Relaxed point defects in Cd4SeTe2S (R3m)

Each is one defect in a periodic cell, named by the atoms that it adds and removes. Nearby atoms may have rearranged, and its site needn't be the most stable one. Unless it was free, the lattice is the bulk crystal's, which may come from another functional.

Cd in place of one S atom (Cd29S6Se7Te14, charge +1, atomic moments summing to 0.4 μB), relaxed in r2SCAN+rVV10:
56
Lattice="-11.0343 -3.8224 0 -8.8274 7.6448 0 -2.2069 -1.2741 -14.4585" pbc="T T T"
Cd -11.019 -1.283 -14.42
Cd -2.249 -1.263 -14.426
Cd -15.431 -1.229 -14.438
Cd -6.57 -1.243 -14.424
Cd -17.701 2.58 -14.413
Cd -13.181 2.615 -14.434
Cd -8.831 2.556 -14.422
Se -15.445 -1.271 -11.812
Se -11.022 -1.279 -11.797
Se -6.606 -1.286 -11.793
Se -17.634 2.559 -11.787
Se -13.246 2.567 -11.804
Se -8.836 2.551 -11.795
Se -11.046 6.363 -11.794
Cd -11.035 -3.825 -11.018
Cd -17.654 0.003 -11.03
Cd -13.231 0.008 -11.046
Cd -8.815 0.004 -11.015
Cd -4.411 0.009 -10.99
Cd -11.037 3.826 -10.977
Cd -15.436 3.831 -10.94
Te -11.041 -3.818 -8.208
Te -13.231 0.014 -8.231
Te -8.815 -0.003 -8.2
Te -4.417 0.071 -8.153
Te -6.6 3.818 -8.22
Te -15.44 3.827 -8.1
Te -10.966 3.806 -8.144
Cd -13.173 5.145 -7.246
Cd -13.202 -2.504 -7.094
Cd -8.857 -2.528 -7.1
Cd -15.43 1.241 -7.109
Cd -11.031 1.239 -7.106
Cd -6.66 1.304 -7.07
Cd -8.754 5.131 -7.102
S -9.002 -2.599 -4.575
S -13.268 -2.483 -4.568
S -15.493 1.14 -4.572
S -10.982 1.239 -4.57
S -8.656 5.092 -4.582
S -6.708 1.273 -4.547
Cd -13.284 5.218 -4.265
Cd -10.739 6.473 -4.026
Cd -11.097 -1.277 -3.865
Cd -7.01 -1.198 -3.863
Cd -4.494 2.44 -3.856
Cd -8.834 2.617 -3.852
Cd -17.577 2.558 -3.836
Cd -13.26 1.886 -3.728
Te -11.039 6.388 -1.171
Te -11.033 -1.263 -1.057
Te -6.59 -1.252 -1.067
Te -8.822 2.536 -1.056
Te -13.237 2.634 -1.069
Te -4.405 2.575 -1.055
Te -17.677 2.561 -1.039

Cd in place of one S atom (Cd29S6Se7Te14, charge -1, atomic moments summing to 0.5 μB), relaxed in r2SCAN+rVV10:
56
Lattice="-11.0343 -3.8224 0 -8.8274 7.6448 0 -2.2069 -1.2741 -14.4585" pbc="T T T"
Cd -8.871 2.481 -14.431
Cd -15.503 -1.366 -14.338
Cd -11.148 -1.262 -14.321
Cd -17.7 2.549 -14.316
Se -11.048 6.337 -11.889
Se -6.615 -1.341 -11.801
Se -8.812 2.525 -11.787
Se -13.289 2.606 -11.805
Se -15.447 -1.304 -11.72
Se -11.062 -1.263 -11.698
Se -17.608 2.59 -11.665
Cd -11.071 -3.845 -10.97
Cd -4.413 -0.055 -11.004
Cd -17.656 0.009 -10.969
Cd -8.794 -0.018 -10.966
Cd -13.266 0.064 -10.977
Cd -11.035 3.809 -11.013
Cd -15.404 3.853 -10.678
Te -10.973 -3.781 -8.151
Te -17.5 0.054 -8.162
Te -13.194 0.131 -8.173
Te -4.363 0.08 -8.209
Te -10.921 3.825 -8.215
Te -8.762 -0.008 -8.148
Te -15.054 4.071 -7.865
Cd -8.69 -2.582 -7.054
Cd -13.194 -2.416 -7.13
Cd -8.704 5.098 -7.104
Cd -10.948 1.308 -7.035
Cd -6.572 1.32 -7.045
Cd -15.368 1.455 -7.011
Cd -12.555 5.494 -6.663
S -13.271 -2.425 -4.597
S -8.717 5.113 -4.569
S -8.997 -2.617 -4.53
S -15.529 1.11 -4.504
S -10.966 1.2 -4.513
S -6.742 1.318 -4.522
Cd -11.03 6.405 -4.434
Cd -13.529 4.904 -4.099
Cd -11.09 -1.291 -3.854
Cd -4.493 2.443 -3.862
Cd -6.932 -1.193 -3.839
Cd -13.274 2.214 -3.809
Cd -17.606 2.524 -3.817
Cd -8.874 2.638 -3.85
Te -11.164 6.309 -1.408
Te -11.09 -1.325 -1.024
Te -6.762 -1.279 -0.956
Te -17.687 2.514 -0.99
Te -8.933 2.541 -1.013
Te -4.455 2.461 -1.026
Te -13.327 2.451 -0.934
Cd -9 7.528 -0.099
Cd -4.424 -0.123 0.001
Cd -11.149 3.903 0

Cd in place of one Se atom (Cd29S7Se6Te14, charge -2), relaxed in r2SCAN+rVV10:
56
Lattice="-11.0343 -3.8224 0 -8.8274 7.6448 0 -2.2069 -1.2741 -14.4585" pbc="T T T"
Cd -13.201 2.727 -14.428
Cd -8.846 2.724 -14.425
Cd -13.265 -4.53 -13.448
Se -6.836 -1.379 -11.857
Cd -4.506 -0.089 -11.862
Se -11.074 -1.252 -11.816
Se -15.58 -1.195 -11.847
Se -13.189 2.439 -11.78
Se -8.817 2.501 -11.769
Se -17.493 2.569 -11.837
Cd -11.074 -3.975 -11.56
Cd -13.319 -0.102 -10.998
Cd -8.905 -0.023 -10.959
Cd -17.731 0.084 -10.968
Cd -15.318 3.797 -10.945
Cd -11.009 3.568 -10.7
Cd -11.181 6.213 -10.671
Te -4.327 -0.066 -8.5
Te -11.012 -3.843 -8.374
Te -13.241 -0.071 -8.14
Te -8.746 -0.088 -8.132
Te -15.398 3.804 -8.112
Te -6.609 3.808 -8.135
Te -10.99 3.624 -7.825
Cd -6.456 1.2 -7.163
Cd -13.233 -2.685 -7.117
Cd -8.875 -2.668 -7.051
Cd -13.183 5.183 -7.083
Cd -15.421 1.255 -7.01
Cd -8.804 5.184 -7.05
Cd -10.983 1.035 -6.929
S -13.257 -2.599 -4.569
S -6.582 1.276 -4.608
S -8.826 -2.588 -4.514
S -15.455 1.289 -4.466
S -13.234 5.146 -4.532
S -8.801 5.128 -4.502
S -11.017 1.203 -4.418
Cd -6.636 -1.253 -3.898
Cd -13.216 2.582 -3.924
Cd -8.8 2.562 -3.928
Cd -11.049 -1.35 -3.842
Cd -4.386 2.543 -3.849
Cd -17.669 2.552 -3.651
Cd -11.026 6.354 -3.706
Te -11.053 -1.275 -1.052
Te -6.665 -1.249 -1.091
Te -8.81 2.634 -1.096
Te -13.2 2.686 -1.105
Te -4.444 2.613 -1.023
Te -10.807 6.595 -0.907
Te -17.937 2.79 -0.833
Cd -4.404 -0.037 -0.047
Cd -13.212 0.131 -0.031
Cd -8.873 0.094 0.001
Cd -15.497 3.798 -0.016

Cd in place of one Se atom (Cd29S7Se6Te14, charge -1, atomic moments summing to 0.5 μB), relaxed in r2SCAN+rVV10:
56
Lattice="-11.0343 -3.8224 0 -8.8274 7.6448 0 -2.2069 -1.2741 -14.4585" pbc="T T T"
Cd -8.809 2.716 -14.454
Cd -15.391 -1.194 -14.447
Cd -13.19 2.748 -14.407
Cd -12.987 -4.651 -13.604
Se -11.007 -1.134 -11.856
Se -17.442 2.52 -11.875
Cd -10.916 -3.809 -11.834
Se -15.503 -1.298 -11.806
Se -6.742 -1.319 -11.848
Se -13.236 2.451 -11.769
Se -8.809 2.575 -11.799
Cd -4.474 -0.111 -11.224
Cd -13.289 -0.093 -10.971
Cd -17.66 0.038 -10.961
Cd -8.822 0.066 -10.972
Cd -15.347 3.844 -10.926
Cd -10.916 6.25 -10.768
Cd -11.065 3.551 -10.74
Te -11.161 -3.894 -8.55
Te -8.846 -0.073 -8.156
Te -4.496 -0.033 -8.236
Te -13.28 -0.097 -8.136
Te -15.471 3.774 -8.109
Te -6.704 3.799 -8.135
Te -11.092 3.671 -7.89
Cd -8.979 -2.676 -7.184
Cd -13.254 -2.698 -7.103
Cd -8.894 5.197 -7.081
Cd -11.06 1.086 -6.951
Cd -15.487 1.204 -7.041
Cd -6.64 1.238 -7.037
Cd -13.288 5.135 -6.987
S -13.262 -2.614 -4.555
S -8.871 -2.605 -4.627
S -15.462 1.26 -4.502
S -6.646 1.264 -4.51
S -8.854 5.128 -4.535
S -11.039 1.19 -4.439
S -13.234 5.122 -4.444
Cd -6.684 -1.301 -3.886
Cd -13.236 2.538 -3.9
Cd -4.41 2.522 -3.859
Cd -8.855 2.567 -3.905
Cd -11.056 -1.367 -3.848
Cd -17.675 2.53 -3.783
Cd -11.015 6.373 -3.652
Te -6.623 -1.251 -1.068
Te -13.128 2.629 -1.088
Te -8.806 2.681 -1.092
Te -11.009 -1.275 -1.041
Te -4.41 2.625 -1.037
Te -17.807 2.741 -0.975
Te -10.736 6.637 -0.797
Cd -15.415 3.776 -0.07
Cd -4.368 0.01 -0.042
Cd -8.83 0.138 -0.044

Cd in place of one Te atom (Cd29S7Se7Te13, charge +4), relaxed in r2SCAN+rVV10:
56
Lattice="-11.0343 -3.8224 0 -8.8274 7.6448 0 -2.2069 -1.2741 -14.4585" pbc="T T T"
Cd -10.798 -1.191 -14.296
Cd -15.495 -1.125 -14.34
Cd -17.678 2.452 -14.339
Cd -12.711 -4.898 -14.169
Cd -7.099 -1.106 -14.174
Cd -13.23 2.054 -14.194
Cd -9.088 2.627 -14.198
Se -15.427 -1.293 -11.766
Se -17.702 2.496 -11.756
Se -11.074 -1.348 -11.736
Se -6.597 -1.332 -11.7
Se -8.787 2.437 -11.675
Se -13.22 2.546 -11.704
Se -11.058 6.305 -11.702
Cd -15.498 3.739 -10.969
Cd -11.047 -3.884 -10.862
Cd -8.858 -0.122 -10.875
Cd -17.627 -0.029 -10.943
Cd -13.243 -0.011 -10.896
Cd -4.412 0.016 -10.938
Cd -10.965 3.75 -10.894
Te -15.476 3.779 -8.182
Te -6.582 3.769 -8.158
Te -10.985 -3.891 -8.073
Te -4.44 -0.079 -8.137
Te -13.256 0.041 -8.108
Te -8.841 -0.03 -8.11
Te -11.037 3.818 -8.108
Cd -13.239 -2.55 -7.344
Cd -8.787 -2.556 -7.077
Cd -6.621 1.242 -7.112
Cd -15.484 1.279 -7.061
Cd -11.018 1.273 -7.085
Cd -13.296 5.016 -7.09
Cd -8.773 4.999 -7.09
S -13.24 -2.622 -4.577
S -6.685 1.243 -4.566
Cd -11.026 6.26 -4.551
S -8.735 -2.591 -4.536
S -15.451 1.285 -4.526
S -11.042 1.25 -4.541
S -13.236 5.061 -4.529
S -8.816 5.065 -4.523
Cd -4.643 2.63 -4.057
Cd -6.575 -1.252 -3.953
Cd -10.789 -1.221 -4.036
Cd -17.658 2.547 -3.972
Cd -13.223 2.515 -3.962
Cd -8.868 2.527 -3.994
Cd -2.228 1.41 -2.1
Te -6.617 -1.404 -1.117
Te -10.992 -1.236 -1.067
Te -17.646 2.439 -1.13
Te -8.821 2.521 -1.136
Te -13.247 2.622 -1.133
Te -4.508 2.578 -1.079

Cd in place of one Te atom (Cd29S7Se7Te13, charge -2), relaxed in r2SCAN+rVV10:
56
Lattice="-11.0343 -3.8224 0 -8.8274 7.6448 0 -2.2069 -1.2741 -14.4585" pbc="T T T"
Cd -6.477 -2.088 -14.45
Cd -13.31 3.587 -14.256
Cd -10.926 5.736 -14.198
Se -15.426 -1.306 -11.93
Se -11.019 -1.229 -11.866
Se -8.795 2.539 -11.857
Se -17.587 2.56 -11.864
Se -6.65 -1.264 -11.817
Se -13.204 2.593 -11.754
Se -10.927 6.376 -11.621
Cd -17.601 -0.004 -11.085
Cd -13.255 0.009 -11.1
Cd -4.417 -0.017 -11.054
Cd -10.911 -3.757 -11.014
Cd -8.815 0.026 -10.97
Cd -15.414 3.864 -10.954
Cd -10.98 3.793 -10.908
Te -13.243 0.118 -8.276
Te -11.026 -3.801 -8.188
Te -4.456 0.022 -8.205
Te -6.596 3.82 -8.241
Te -8.848 0.014 -8.131
Te -15.526 3.801 -8.146
Te -11.013 3.822 -8.09
Cd -13.256 -2.435 -7.236
Cd -13.295 5.101 -7.135
Cd -8.766 5.117 -7.064
Cd -8.862 -2.526 -6.997
Cd -15.452 1.25 -7.005
Cd -11.051 1.271 -6.972
Cd -6.639 1.315 -7.019
S -13.304 -2.351 -4.743
S -13.454 5.009 -4.624
S -8.834 5.075 -4.57
S -8.921 -2.576 -4.486
S -15.489 1.25 -4.485
S -11.056 1.269 -4.457
S -6.681 1.285 -4.491
Cd -11.325 6.439 -3.982
Cd -11.134 -1.279 -3.779
Cd -6.716 -1.286 -3.836
Cd -17.738 2.519 -3.81
Cd -4.43 2.54 -3.794
Cd -8.857 2.604 -3.766
Cd -13.3 2.526 -3.738
Cd -1.86 -0.633 -1.523
Te -11.004 -1.606 -0.963
Te -6.862 -1.169 -1.033
Te -4.275 2.058 -0.991
Te -17.377 2.298 -1.019
Te -12.969 2.627 -0.953
Te -9.114 2.897 -0.946
Cd -13.227 -0.049 -0.198
Cd -9.111 0.246 -0.085
Cd -6.518 3.47 -0.087
Cd -15.304 3.863 -0.093

Cd in place of one Te atom (Cd29S7Se7Te13, charge +1, atomic moments summing to 0.5 μB), relaxed in r2SCAN+rVV10:
56
Lattice="-11.0343 -3.8224 0 -8.8274 7.6448 0 -2.2069 -1.2741 -14.4585" pbc="T T T"
Cd -15.46 -1.185 -14.422
Cd -8.786 2.345 -14.447
Cd -6.634 -1.362 -14.262
Cd -21.844 2.619 -14.308
Cd -13.311 2.655 -14.267
Se -15.455 -1.266 -11.805
Se -11.054 -1.28 -11.841
Se -17.684 2.539 -11.84
Se -8.815 2.513 -11.82
Se -6.632 -1.302 -11.683
Se -13.257 2.557 -11.688
Se -11.054 6.349 -11.743
Cd -11.025 -3.808 -10.974
Cd -17.666 0.006 -10.99
Cd -13.242 -0.024 -10.967
Cd -4.426 0.033 -10.96
Cd -10.994 3.786 -10.96
Cd -8.872 -0.006 -10.949
Cd -15.507 3.782 -10.917
Te -11.029 -3.817 -8.177
Te -13.244 0.035 -8.17
Te -4.421 0 -8.16
Te -11.027 3.828 -8.159
Te -6.598 3.813 -8.187
Te -8.834 -0.001 -8.146
Te -15.477 3.814 -8.119
Cd -13.24 -2.516 -7.139
Cd -11.031 1.287 -7.063
Cd -6.623 1.284 -7.067
Cd -13.247 5.096 -7.092
Cd -8.798 5.096 -7.12
Cd -8.843 -2.536 -7.044
Cd -15.453 1.269 -7.036
S -13.238 -2.489 -4.611
S -13.242 5.104 -4.557
S -8.78 5.084 -4.594
S -8.821 -2.538 -4.512
S -15.437 1.276 -4.502
S -11.029 1.282 -4.532
S -6.623 1.285 -4.531
Cd -11.037 -1.26 -3.959
Cd -10.986 6.416 -4.05
Cd -6.601 -1.261 -3.916
Cd -17.651 2.563 -3.93
Cd -13.227 2.571 -3.926
Cd -8.823 2.565 -3.928
Cd -4.41 2.551 -3.926
Cd -11.014 6.413 -1.261
Te -11.122 -1.325 -1.106
Te -6.628 -1.216 -1.067
Te -17.692 2.39 -1.083
Te -4.3 2.401 -1.07
Te -13.222 2.651 -1.078
Te -8.961 2.65 -1.073
Cd -8.922 0.049 -0.018
Cd -15.529 3.839 -0.021

Cd in place of one Te atom (Cd29S7Se7Te13, charge +3, atomic moments summing to 0.5 μB), relaxed in r2SCAN+rVV10:
56
Lattice="-11.0343 -3.8224 0 -8.8274 7.6448 0 -2.2069 -1.2741 -14.4585" pbc="T T T"
Cd -10.959 -1.269 -14.4
Cd -15.474 -1.099 -14.369
Cd -17.724 2.501 -14.363
Cd -6.952 -1.153 -14.262
Cd -8.89 2.471 -14.311
Cd -21.75 2.66 -14.298
Cd -13.224 2.124 -14.196
Se -15.435 -1.26 -11.778
Se -11.062 -1.312 -11.795
Se -17.699 2.523 -11.766
Se -11.064 6.331 -11.765
Se -6.584 -1.314 -11.743
Se -13.225 2.549 -11.685
Se -8.784 2.469 -11.735
Cd -4.403 0.039 -10.953
Cd -15.497 3.772 -10.954
Cd -11.058 -3.837 -10.919
Cd -8.846 -0.083 -10.928
Cd -17.641 -0.007 -10.931
Cd -13.23 -0.024 -10.884
Cd -10.959 3.784 -10.942
Te -15.451 3.813 -8.16
Te -11.016 -3.853 -8.119
Te -13.248 -0.011 -8.092
Te -8.83 -0.036 -8.146
Te -4.421 -0.03 -8.149
Te -11.031 3.815 -8.148
Te -6.613 3.806 -8.141
Cd -13.238 -2.579 -7.136
Cd -8.808 -2.564 -7.068
Cd -15.465 1.289 -7.076
Cd -11.012 1.27 -7.104
Cd -6.626 1.259 -7.106
Cd -13.247 5.069 -7.091
Cd -8.816 5.06 -7.079
S -11.029 1.284 -4.56
S -6.638 1.288 -4.56
S -13.244 -2.543 -4.482
S -8.797 -2.541 -4.529
S -15.45 1.312 -4.535
S -13.245 5.096 -4.531
S -8.816 5.101 -4.519
Cd -11.031 6.274 -4.216
Cd -10.935 -1.218 -4.009
Cd -6.611 -1.226 -3.956
Cd -13.219 2.534 -3.964
Cd -8.841 2.546 -3.98
Cd -4.508 2.623 -4.035
Cd -17.645 2.588 -3.936
Cd -2.2 0.596 -1.83
Te -6.62 -1.352 -1.12
Te -11.1 -1.247 -1.11
Te -17.668 2.411 -1.101
Te -8.829 2.533 -1.128
Te -4.357 2.551 -1.128
Te -13.256 2.682 -1.125

Cd in place of one Te atom (Cd29S7Se7Te13, charge -1, atomic moments summing to 0.5 μB), relaxed in r2SCAN+rVV10:
56
Lattice="-11.0343 -3.8224 0 -8.8274 7.6448 0 -2.2069 -1.2741 -14.4585" pbc="T T T"
Cd -21.883 2.412 -14.38
Cd -13.661 3.323 -14.332
Cd -6.484 -2.015 -14.214
Se -15.448 -1.311 -11.879
Se -8.822 2.517 -11.87
Se -17.634 2.553 -11.867
Se -11.05 -1.238 -11.837
Se -13.266 2.562 -11.784
Se -6.678 -1.283 -11.66
Se -10.998 6.362 -11.748
Cd -17.642 -0.009 -11.085
Cd -10.983 -3.793 -11.024
Cd -13.277 0.008 -11.048
Cd -4.421 -0.012 -10.996
Cd -11.029 3.784 -11.008
Cd -8.875 0.03 -10.919
Cd -15.456 3.801 -10.885
Te -6.579 3.781 -8.254
Te -11.021 -3.811 -8.206
Te -4.424 -0.001 -8.166
Te -13.237 0.076 -8.235
Te -11.034 3.82 -8.185
Te -8.838 0.004 -8.099
Te -15.494 3.777 -8.085
Cd -13.233 -2.47 -7.182
Cd -8.775 5.08 -7.173
Cd -13.257 5.085 -7.089
Cd -8.851 -2.546 -7.004
Cd -15.459 1.213 -7.002
Cd -11.045 1.297 -7.015
Cd -6.616 1.288 -7.009
S -13.219 -2.424 -4.68
S -8.741 5.044 -4.661
S -13.298 5.05 -4.568
S -8.84 -2.565 -4.482
S -15.447 1.215 -4.479
S -11.025 1.298 -4.495
S -6.629 1.277 -4.48
Cd -10.994 6.358 -4.021
Cd -11.056 -1.25 -3.866
Cd -17.666 2.526 -3.867
Cd -6.611 -1.292 -3.83
Cd -13.265 2.544 -3.827
Cd -4.367 2.499 -3.796
Cd -8.816 2.58 -3.789
Cd -2.007 -0.733 -1.439
Te -10.971 -1.334 -1.035
Te -6.788 -1.116 -1.009
Te -4.286 2.049 -0.971
Te -17.519 2.306 -1.047
Te -13.172 2.573 -1.01
Te -9.155 2.964 -0.982
Cd -13.286 -0.063 -0.095
Cd -6.548 3.473 -0.077
Cd -15.459 3.897 -0.089
Cd -9 0.353 -0.022

One interstitial Cd atom (Cd65S16Se16Te32, charge +2), relaxed in r2SCAN+rVV10:
129
Lattice="-17.6549 0 0 -8.8274 -15.2896 0 -8.8274 5.0965 14.4585" pbc="T T T"
Cd -13.238 -7.64 0.048
Cd -13.25 -15.168 0.079
Cd -24.273 -11.471 0.063
Cd -19.864 -11.468 0.063
Cd -15.439 -11.429 0.063
Cd -11.039 -11.442 0.062
Cd -8.854 -7.65 0.062
Cd -17.631 -7.642 0.062
Cd -19.769 -3.864 0.076
Cd -6.721 -3.876 0.075
Cd -15.431 -3.841 0.063
Cd -11.054 -3.834 0.062
Cd -13.233 0.006 0.064
Cd -26.237 -15.157 0.185
Cd -17.882 -15.142 0.186
Cd -22.068 -7.918 0.178
Se -24.276 -11.47 2.694
Se -19.86 -11.468 2.693
Se -15.442 -11.457 2.681
Se -11.039 -11.46 2.681
Se -17.645 -7.645 2.68
Se -13.241 -7.646 2.672
Se -8.839 -7.648 2.68
Se -19.871 -3.819 2.674
Se -15.443 -3.833 2.682
Se -11.04 -3.832 2.681
Se -6.616 -3.82 2.673
Se -13.239 -0.001 2.694
Se -4.415 -0.006 2.675
Se -22.069 -7.648 2.752
Se -17.654 -0.004 2.758
Se -8.824 0 2.759
Cd -24.249 -14.002 3.541
Cd -19.884 -14 3.541
Cd -15.429 -13.983 3.506
Cd -11.05 -13.987 3.5
Cd -22.068 -10.22 3.537
Cd -17.647 -10.186 3.495
Cd -13.239 -10.178 3.499
Cd -8.834 -10.189 3.495
Cd -19.831 -6.368 3.496
Cd -15.436 -6.376 3.498
Cd -11.046 -6.375 3.498
Cd -6.654 -6.369 3.498
Cd -17.64 -2.578 3.502
Cd -13.241 -2.554 3.495
Cd -8.844 -2.575 3.501
Cd -4.416 -2.545 3.498
Te -26.493 -10.183 6.303
Te -17.642 -10.182 6.304
Te -13.239 -10.188 6.305
Te -15.446 -6.369 6.305
Te -11.034 -6.368 6.304
Te -24.277 -6.342 6.299
Te -19.86 -6.342 6.298
Te -17.676 -2.561 6.303
Te -13.242 -2.56 6.304
Te -8.809 -2.556 6.303
Te -22.071 -2.541 6.291
Te -19.882 1.269 6.301
Te -6.598 1.274 6.307
Te -22.068 -10.165 6.352
Te -15.467 1.264 6.356
Te -11.012 1.265 6.356
Cd -13.24 2.554 7.338
Cd -28.7 -8.906 7.405
Cd -24.305 -8.882 7.378
Cd -19.831 -8.882 7.379
Cd -15.434 -8.907 7.405
Cd -26.496 -5.097 7.41
Cd -22.069 -5.079 7.398
Cd -17.642 -5.102 7.412
Cd -13.241 -5.107 7.404
Cd -24.269 -1.27 7.401
Cd -19.871 -1.272 7.4
Cd -15.46 -1.312 7.38
Cd -11.026 -1.31 7.383
Cd -22.065 2.571 7.415
Cd -17.695 2.565 7.381
Cd -8.788 2.567 7.384
S -28.697 -8.915 9.936
S -24.287 -8.882 9.918
S -19.85 -8.88 9.918
S -15.437 -8.917 9.936
S -26.483 -5.097 9.94
S -22.069 -5.084 9.924
S -17.655 -5.101 9.942
S -13.241 -5.111 9.935
S -24.266 -1.28 9.927
S -19.873 -1.283 9.926
S -15.476 -1.308 9.921
S -11.012 -1.305 9.923
S -22.066 2.548 9.945
S -17.691 2.539 9.921
S -8.79 2.541 9.924
S -13.242 2.547 9.966
Cd -24.433 -11.372 10.502
Cd -19.698 -11.368 10.508
Cd -13.246 -0.188 10.509
Cd -28.712 -11.445 10.575
Cd -15.419 -11.446 10.573
Cd -26.513 -7.63 10.569
Cd -22.069 -7.609 10.553
Cd -17.621 -7.632 10.573
Cd -13.239 -7.645 10.598
Cd -15.444 -3.858 10.57
Cd -11.04 -3.855 10.569
Cd -24.275 -3.819 10.583
Cd -19.861 -3.821 10.583
Cd -22.068 0.001 10.584
Cd -17.683 -0.014 10.552
Cd -8.802 -0.014 10.555
Cd -13.236 2.542 12.557
Te -30.894 -7.645 13.421
Te -26.46 -7.611 13.397
Te -22.071 -7.595 13.368
Te -17.672 -7.623 13.4
Te -28.653 -3.823 13.396
Te -24.271 -3.81 13.397
Te -19.866 -3.821 13.398
Te -15.482 -3.826 13.397
Te -13.242 -0.134 13.431
Te -26.45 -0.015 13.37
Te -22.067 -0.003 13.399
Te -17.695 -0.023 13.368
Te -24.251 3.791 13.4
Te -19.867 3.799 13.401
Te -15.554 3.886 13.424
Te -10.929 3.898 13.428

Te in place of one Cd atom (Cd63S16Se16Te33, charge +2), relaxed in r2SCAN+rVV10:
128
Lattice="-17.6549 0 0 -8.8274 -15.2896 0 -8.8274 5.0965 14.4585" pbc="T T T"
Cd -19.856 -11.469 0.015
Cd -15.459 -11.455 0.017
Cd -17.664 -7.645 0.016
Cd -13.234 -7.64 0.01
Cd -4.421 -7.636 0.011
Te -17.653 -0.018 0.003
Cd -8.825 -0.012 0.008
Cd -22.005 -15.244 0.086
Cd -13.312 -15.212 0.098
Cd -24.177 -11.448 0.095
Cd -11.118 -11.443 0.101
Cd -8.823 -7.631 0.058
Cd -19.853 -3.876 0.084
Cd -15.478 -3.895 0.082
Cd -11.026 -3.835 0.056
Cd -6.639 -3.825 0.057
Se -19.866 -11.474 2.645
Se -15.449 -11.469 2.646
Se -22.071 -7.642 2.644
Se -17.659 -7.643 2.646
Se -13.242 -7.643 2.643
Se -8.83 -0.008 2.641
Se -24.276 -11.471 2.698
Se -11.031 -11.468 2.704
Se -8.827 -7.645 2.677
Se -19.865 -3.808 2.691
Se -15.459 -3.814 2.689
Se -11.034 -3.831 2.676
Se -6.627 -3.827 2.677
Se -13.249 -0.015 2.691
Se -4.414 -0.003 2.7
Se -17.658 0.028 2.917
Cd -19.848 -14.012 3.463
Cd -15.474 -14.005 3.468
Cd -22.049 -10.178 3.47
Cd -17.659 -10.192 3.45
Cd -13.262 -10.178 3.469
Cd -8.824 -10.173 3.503
Cd -19.865 -6.381 3.465
Cd -15.451 -6.386 3.465
Cd -11.042 -6.378 3.481
Cd -6.615 -6.374 3.481
Cd -13.229 -2.568 3.5
Cd -4.438 -2.557 3.504
Cd -8.832 -2.543 3.48
Cd -24.208 -13.979 3.583
Cd -11.104 -13.976 3.588
Cd -17.66 -2.592 3.571
Te -26.479 -10.189 6.305
Te -22.086 -10.197 6.278
Te -17.657 -10.189 6.265
Te -13.224 -10.198 6.278
Te -24.279 -6.365 6.287
Te -11.032 -6.37 6.287
Te -19.87 -6.348 6.276
Te -15.446 -6.35 6.275
Te -13.242 -2.55 6.302
Te -8.831 -2.55 6.286
Te -22.076 -2.542 6.306
Te -11.05 1.261 6.273
Te -6.611 1.265 6.277
Te -17.658 -2.549 6.366
Te -19.86 1.275 6.376
Te -15.448 1.273 6.372
Cd -19.876 -8.904 7.319
Cd -15.436 -8.907 7.317
Cd -8.832 2.54 7.316
Cd -28.687 -8.907 7.387
Cd -24.275 -8.901 7.389
Cd -26.484 -5.092 7.389
Cd -22.081 -5.092 7.388
Cd -17.658 -5.116 7.399
Cd -13.232 -5.099 7.387
Cd -24.292 -1.273 7.391
Cd -19.883 -1.285 7.43
Cd -15.43 -1.286 7.426
Cd -11.03 -1.277 7.388
Cd -22.087 2.56 7.395
Cd -17.652 2.578 7.429
Cd -13.223 2.562 7.398
S -28.684 -8.925 9.917
S -24.275 -8.922 9.919
S -19.87 -8.915 9.874
S -15.439 -8.918 9.872
S -26.483 -5.103 9.916
S -22.074 -5.1 9.918
S -17.655 -5.12 9.94
S -13.236 -5.105 9.917
S -24.281 -1.281 9.92
S -11.035 -1.284 9.918
S -22.079 2.548 9.933
S -13.227 2.548 9.934
S -8.829 2.532 9.87
S -19.869 -1.286 9.957
S -15.44 -1.287 9.954
S -17.651 2.549 9.956
Cd -19.843 -11.459 10.368
Cd -15.465 -11.461 10.365
Cd -17.654 -7.672 10.38
Cd -22.092 -7.632 10.536
Cd -13.213 -7.636 10.533
Cd -8.831 -0.029 10.54
Cd -28.685 -11.457 10.57
Cd -24.275 -11.454 10.57
Cd -26.481 -7.638 10.571
Cd -24.287 -3.83 10.571
Cd -19.879 -3.833 10.573
Cd -15.429 -3.834 10.57
Cd -11.023 -3.831 10.571
Cd -22.083 -0.013 10.57
Cd -17.653 -0.004 10.581
Cd -13.227 -0.014 10.571
Te -17.652 -7.603 13.327
Te -24.207 3.784 13.281
Te -11.111 3.806 13.288
Te -30.896 -7.66 13.362
Te -26.481 -7.656 13.384
Te -22.067 -7.636 13.364
Te -28.699 -3.825 13.384
Te -24.275 -3.813 13.385
Te -19.834 -3.842 13.398
Te -15.471 -3.846 13.395
Te -26.497 0.009 13.367
Te -22.076 0.027 13.394
Te -17.656 -0.004 13.399
Te -13.245 0.029 13.395
Te -19.882 3.799 13.392
Te -15.418 3.809 13.393
